Relaxed structures from a DFT study of interstitial Ge in Ge (Fd-3m); at the measured lattice

They can include metastable forms, forms that only their symmetry keeps from distorting, and reference structures, such as a clean host or a free molecule. Many lattices were held, and may come from another functional. Learned potentials proposed many of the starting structures, and made any amorphous part.

A supercell with the defect (217 Ge atoms), relaxed in r2SCAN:
217
Lattice="-16.9712 0.0001 0 -0.0001 16.9732 0 0 0 -16.9735" pbc="T T T"
Ge -16.773 4.035 -16.885
Ge -1.62 5.854 -16.885
Ge -16.22 0.69 -16.292
Ge -10.594 0.695 -16.264
Ge -4.958 0.699 -16.26
Ge -13.423 3.495 -16.291
Ge -7.782 3.536 -16.265
Ge -10.606 6.364 -16.262
Ge -4.967 6.408 -16.292
Ge -13.433 9.196 -16.257
Ge -7.793 9.205 -16.265
Ge -2.162 9.205 -16.291
Ge -16.265 12.024 -16.262
Ge -10.606 12.024 -16.262
Ge -4.962 12.035 -16.264
Ge -13.425 14.838 -16.265
Ge -7.782 14.848 -16.262
Ge -2.121 14.848 -16.265
Ge -2.244 3.414 -16.165
Ge -16.148 6.481 -16.135
Ge -12.007 2.112 -14.854
Ge -6.378 7.793 -14.854
Ge -3.546 10.623 -14.854
Ge -14.836 16.252 -14.854
Ge -6.372 2.121 -14.85
Ge -0.668 2.062 -14.817
Ge -14.774 4.927 -14.803
Ge -9.191 4.952 -14.848
Ge -3.596 4.99 -14.816
Ge -12.01 7.785 -14.846
Ge -0.731 7.854 -14.803
Ge -14.845 10.62 -14.846
Ge -9.195 10.617 -14.848
Ge -12.013 13.435 -14.848
Ge -6.369 13.444 -14.846
Ge -0.706 13.439 -14.848
Ge -9.187 16.261 -14.846
Ge -3.536 16.259 -14.85
Ge -13.433 0.703 -13.438
Ge -7.778 0.702 -13.433
Ge -2.126 0.672 -13.409
Ge -16.258 3.537 -13.415
Ge -10.603 3.533 -13.433
Ge -4.986 3.531 -13.409
Ge -13.39 6.374 -13.394
Ge -7.783 6.369 -13.433
Ge -2.12 6.371 -13.415
Ge -16.255 9.24 -13.394
Ge -10.605 9.202 -13.433
Ge -4.954 9.197 -13.438
Ge -13.428 12.025 -13.433
Ge -7.779 12.024 -13.434
Ge -2.125 12.026 -13.433
Ge -16.26 14.847 -13.433
Ge -10.606 14.85 -13.434
Ge -4.955 14.852 -13.433
Ge -14.842 2.116 -12.011
Ge -9.191 2.119 -12.022
Ge -3.538 2.119 -12.023
Ge -11.992 4.949 -11.996
Ge -6.384 4.954 -12.004
Ge -0.703 4.954 -12.005
Ge -14.839 7.79 -12.015
Ge -9.194 7.783 -12.02
Ge -3.541 7.788 -12.011
Ge -12.022 10.608 -12.017
Ge -6.364 10.61 -12.022
Ge -0.709 10.637 -11.996
Ge -14.846 13.436 -12.02
Ge -9.191 13.439 -12.022
Ge -3.538 13.439 -12.022
Ge -0.704 16.246 -12.004
Ge -12.019 16.266 -12.022
Ge -6.36 16.271 -12.019
Ge -16.262 0.699 -10.601
Ge -10.606 0.704 -10.608
Ge -4.947 0.71 -10.604
Ge -13.428 3.533 -10.6
Ge -7.791 3.534 -10.597
Ge -2.127 3.531 -10.605
Ge -16.256 6.373 -10.601
Ge -10.593 6.365 -10.59
Ge -4.958 6.367 -10.6
Ge -13.435 9.195 -10.597
Ge -7.781 9.196 -10.607
Ge -2.124 9.201 -10.6
Ge -16.264 12.037 -10.59
Ge -10.607 12.022 -10.608
Ge -4.954 12.024 -10.608
Ge -13.433 14.849 -10.607
Ge -2.124 14.839 -10.597
Ge -7.778 14.852 -10.609
Ge -12.016 2.118 -9.192
Ge -6.363 2.125 -9.197
Ge -0.705 2.12 -9.195
Ge -14.845 4.951 -9.193
Ge -9.189 4.951 -9.179
Ge -3.537 4.952 -9.194
Ge -12.02 7.779 -9.191
Ge -6.369 7.785 -9.19
Ge -0.707 7.784 -9.193
Ge -14.85 10.609 -9.191
Ge -9.194 10.61 -9.195
Ge -3.54 10.614 -9.192
Ge -12.02 13.436 -9.195
Ge -6.365 13.441 -9.196
Ge -0.707 13.441 -9.179
Ge -14.844 16.262 -9.191
Ge -9.189 16.266 -9.196
Ge -3.533 16.267 -9.197
Ge -13.431 0.702 -7.778
Ge -7.773 0.705 -7.786
Ge -2.119 0.701 -7.781
Ge -16.263 3.534 -7.78
Ge -10.605 3.532 -7.779
Ge -4.956 3.539 -7.78
Ge -13.433 6.361 -7.776
Ge -7.781 6.367 -7.776
Ge -2.124 6.366 -7.78
Ge -16.268 9.196 -7.776
Ge -10.613 9.194 -7.782
Ge -4.955 9.198 -7.778
Ge -13.435 12.017 -7.782
Ge -7.781 12.024 -7.782
Ge -2.126 12.024 -7.779
Ge -16.262 14.849 -7.776
Ge -10.605 14.849 -7.782
Ge -4.952 14.857 -7.786
Ge -14.846 2.119 -6.369
Ge -9.184 2.12 -6.377
Ge -3.54 2.117 -6.378
Ge -12.014 4.946 -6.369
Ge -6.371 4.956 -6.37
Ge -0.706 4.952 -6.37
Ge -14.85 7.779 -6.37
Ge -9.202 7.782 -6.373
Ge -3.539 7.783 -6.368
Ge -12.024 10.606 -6.367
Ge -6.369 10.614 -6.367
Ge -0.712 10.615 -6.368
Ge -14.847 13.428 -6.373
Ge -9.193 13.437 -6.367
Ge -3.537 13.446 -6.377
Ge -12.016 16.262 -6.367
Ge -6.362 16.268 -6.37
Ge -0.701 16.259 -6.37
Ge -16.257 0.692 -4.959
Ge -10.594 0.704 -4.962
Ge -4.95 0.707 -4.953
Ge -13.424 3.527 -4.957
Ge -7.783 3.536 -4.958
Ge -2.127 3.53 -4.967
Ge -16.264 6.365 -4.955
Ge -10.609 6.363 -4.953
Ge -4.965 6.372 -4.959
Ge -13.44 9.189 -4.951
Ge -7.794 9.196 -4.962
Ge -2.13 9.205 -4.957
Ge -16.266 12.021 -4.953
Ge -10.611 12.019 -4.955
Ge -4.953 12.036 -4.962
Ge -13.433 14.836 -4.962
Ge -2.122 14.847 -4.957
Ge -7.777 14.853 -4.956
Ge -0.715 2.1 -3.57
Ge -14.837 4.95 -3.556
Ge -3.557 4.942 -3.569
Ge -0.708 7.792 -3.556
Ge -12.003 2.111 -3.549
Ge -6.37 2.122 -3.545
Ge -9.193 4.951 -3.542
Ge -12.022 7.777 -3.54
Ge -6.383 7.793 -3.55
Ge -14.852 10.608 -3.54
Ge -9.2 10.61 -3.539
Ge -3.547 10.627 -3.549
Ge -12.02 13.43 -3.539
Ge -6.367 13.443 -3.54
Ge -0.707 13.437 -3.542
Ge -14.837 16.248 -3.55
Ge -9.187 16.264 -3.541
Ge -3.536 16.26 -3.545
Ge -13.351 0.62 -2.153
Ge -16.21 3.461 -2.204
Ge -2.196 6.419 -2.204
Ge -5.037 9.278 -2.152
Ge -7.778 0.705 -2.123
Ge -2.111 0.689 -2.132
Ge -10.603 3.529 -2.127
Ge -4.968 3.547 -2.132
Ge -13.426 6.349 -2.126
Ge -7.786 6.37 -2.128
Ge -16.28 9.203 -2.126
Ge -10.613 9.193 -2.121
Ge -13.437 12.017 -2.122
Ge -7.8 12.04 -2.128
Ge -2.128 12.027 -2.127
Ge -16.259 14.844 -2.128
Ge -10.589 14.83 -2.128
Ge -4.953 14.852 -2.123
Ge -14.761 2.035 -0.795
Ge -3.565 2.092 -0.756
Ge -3.621 7.868 -0.795
Ge -9.189 2.119 -0.709
Ge -12.01 4.941 -0.703
Ge -6.375 4.963 -0.705
Ge -14.83 7.8 -0.743
Ge -9.196 7.782 -0.709
Ge -12.019 10.61 -0.704
Ge -0.717 10.62 -0.703
Ge -6.407 10.654 -0.704
Ge -14.846 13.433 -0.709
Ge -9.192 13.438 -0.707
Ge -3.538 13.441 -0.709
Ge -11.976 16.223 -0.704
Ge -6.369 16.262 -0.707
Ge -0.695 16.255 -0.706
